Relaxed structures: Sr3LaFe4O12

One point defect at a time was put into Sr3LaFe4O12: O vacancy; La-on-Sr antisite; N interstitial. The perfect cell has 40 atoms. Its lattice was held, and the atoms relaxed.

A neutral O vacancy in Sr3LaFe4O12 (Im-3m), 40-atom cell, spin-polarized, relaxed in r2SCAN:
{"group": "Amm2", "cell": {"a": 7.684, "b": 10.867, "c": 10.867}, "sites": [["Fe", "4c", 0.2522, 0, 0.2504], ["Fe", "4c", 0.2563, 0, 0.7517], ["Fe", "8f", 0.2472, 0.2499, 0.5005], ["La", "2a", 0, 0, 0.0083], ["La", "2b", 0.5, 0, 0.4965], ["O", "2a", 0, 0, 0.2451], ["O", "2b", 0.5, 0, 0.2586], ["O", "2b", 0.5, 0, 0.7695], ["O", "4d", 0, 0.2481, 0.5088], ["O", "4e", 0.5, 0.25, 0.9938], ["O", "8f", 0.2141, 0.1184, 0.8702], ["O", "8f", 0.2509, 0.1237, 0.3774], ["O", "8f", 0.2511, 0.1183, 0.6292], ["O", "8f", 0.2526, 0.1236, 0.1232], ["Sr", "2a", 0, 0, 0.4922], ["Sr", "2b", 0.5, 0, 0.0045], ["Sr", "4d", 0, 0.2418, 0.2508], ["Sr", "4e", 0.5, 0.249, 0.2492]]}

A neutral O vacancy in Sr3LaFe4O12 (Im-3m), 40-atom cell, spin-polarized, relaxed in PBEsol:
{"group": "Amm2", "cell": {"a": 7.578, "b": 10.717, "c": 10.717}, "sites": [["Fe", "4c", 0.2523, 0, 0.251], ["Fe", "4c", 0.2544, 0, 0.7509], ["Fe", "8f", 0.2483, 0.2497, 0.5011], ["La", "2a", 0, 0, 0.0085], ["La", "2b", 0.5, 0, 0.4991], ["O", "2a", 0, 0, 0.2465], ["O", "2b", 0.5, 0, 0.2565], ["O", "2b", 0.5, 0, 0.7543], ["O", "4d", 0, 0.2488, 0.0052], ["O", "4e", 0.5, 0.2488, 0.4975], ["O", "8f", 0.2272, 0.1199, 0.8732], ["O", "8f", 0.2479, 0.1207, 0.6274], ["O", "8f", 0.2508, 0.1239, 0.1238], ["O", "8f", 0.2523, 0.124, 0.378], ["Sr", "2a", 0, 0, 0.4941], ["Sr", "2b", 0.5, 0, 0.0017], ["Sr", "4d", 0, 0.2436, 0.2515], ["Sr", "4e", 0.5, 0.2489, 0.2499]]}

A neutral La-on-Sr antisite in Sr3LaFe4O12 (Im-3m), 40-atom cell, spin-polarized, relaxed in r2SCAN:
{"group": "P4/mmm", "cell": {"a": 7.684, "c": 7.684}, "sites": [["Fe", "8r", 0.2507, 0.2507, 0.2494], ["La", "1a", 0, 0, 0], ["La", "1b", 0, 0, 0.5], ["La", "1d", 0.5, 0.5, 0.5], ["O", "4j", 0.2463, 0.2463, 0], ["O", "4k", 0.2488, 0.2488, 0.5], ["O", "8s", 0, 0.2433, 0.2506], ["O", "8t", 0.2527, 0.5, 0.2543], ["Sr", "1c", 0.5, 0.5, 0], ["Sr", "2e", 0, 0.5, 0.5], ["Sr", "2f", 0, 0.5, 0]]}

A neutral La-on-Sr antisite in Sr3LaFe4O12 (Im-3m), 40-atom cell, spin-polarized, relaxed in PBEsol:
{"group": "P4/mmm", "cell": {"a": 7.578, "c": 7.578}, "sites": [["Fe", "8r", 0.2513, 0.2513, 0.2491], ["La", "1a", 0, 0, 0], ["La", "1b", 0, 0, 0.5], ["La", "1d", 0.5, 0.5, 0.5], ["O", "4j", 0.2466, 0.2466, 0], ["O", "4k", 0.2496, 0.2496, 0.5], ["O", "8s", 0, 0.2434, 0.2507], ["O", "8t", 0.2525, 0.5, 0.2535], ["Sr", "1c", 0.5, 0.5, 0], ["Sr", "2e", 0, 0.5, 0.5], ["Sr", "2f", 0, 0.5, 0]]}

A neutral N interstitial in Sr3LaFe4O12 (Im-3m), 40-atom cell, spin-polarized, relaxed in r2SCAN:
41
Lattice="-7.684 0 0 0 -7.684 0 0 0 7.684" pbc="T T T"
O -5.882 -1.925 0.032
O -1.978 -5.977 0.058
O -1.632 -1.804 0.079
O -1.87 -3.855 1.735
O -3.612 -1.766 1.722
O -0.066 -5.88 1.845
O -5.884 -0.02 1.814
Fe -5.749 -5.77 1.913
Fe -1.94 -5.701 1.911
Fe -1.728 -2.107 1.914
Fe -5.818 -1.896 1.915
N -3.387 -0.443 1.906
O -3.816 -5.635 2.021
O -5.637 -3.768 1.975
O -7.664 -1.967 2.098
O -2.065 -0.222 2.101
O -2.036 -2.199 3.748
O -1.904 -5.642 3.795
O -5.538 -1.864 3.768
Sr -7.661 -7.652 3.863
O -5.82 -5.762 3.856
Sr -7.674 -3.87 3.859
La -3.867 -3.864 3.881
Sr -3.957 -7.565 4.124
O -7.67 -1.905 5.625
O -1.913 -7.682 5.665
O -3.861 -5.661 5.707
O -5.758 -3.811 5.678
Fe -5.778 -1.922 5.742
O -5.859 -7.658 5.797
O -0.025 -5.762 5.837
Fe -5.82 -5.7 5.754
Fe -1.914 -5.742 5.767
O -3.837 -1.924 5.847
Fe -1.902 -1.933 5.755
O -1.93 -3.85 5.881
Sr -3.955 -7.563 7.376
La -7.656 -7.652 7.628
Sr -3.866 -3.86 7.646
O -5.753 -5.704 7.653
Sr -7.65 -3.847 7.653

A neutral N interstitial in Sr3LaFe4O12 (Im-3m), 40-atom cell, spin-polarized, relaxed in PBEsol:
41
Lattice="-7.5783 0 0 0 -7.5783 0 0 0 7.5783" pbc="T T T"
O -1.915 -5.845 0.008
O -1.701 -1.82 0.009
O -5.809 -7.571 1.812
O -0.044 -5.765 1.841
O -1.87 -3.835 1.79
O -3.607 -1.744 1.772
Fe -5.68 -5.681 1.886
Fe -1.918 -5.642 1.887
O -5.595 -3.739 1.931
Fe -1.69 -2.093 1.887
Fe -5.719 -1.864 1.885
N -3.373 -0.408 1.885
O -3.789 -5.551 1.962
O -7.526 -1.913 1.983
O -2.038 -0.175 2.003
Sr -7.558 -7.555 3.816
O -5.714 -5.667 3.783
O -1.898 -5.611 3.785
Sr -7.553 -3.822 3.803
La -3.802 -3.806 3.844
O -1.962 -2.083 3.765
O -5.517 -1.868 3.765
Sr -3.892 -7.477 4.093
O -3.805 -5.572 5.642
O -5.681 -3.765 5.625
O -7.565 -1.888 5.592
O -1.868 -0.007 5.622
O -5.789 -7.556 5.709
Fe -1.875 -5.662 5.682
O -0.018 -5.68 5.726
Fe -5.739 -5.622 5.676
Fe -5.699 -1.908 5.669
O -3.776 -1.915 5.729
Fe -1.858 -1.925 5.676
O -1.894 -3.796 5.76
Sr -3.884 -7.469 7.256
La -7.555 -7.559 7.507
Sr -7.539 -3.808 7.548
Sr -3.806 -3.803 7.535
O -5.693 -5.647 7.568
O -5.749 -1.884 7.566
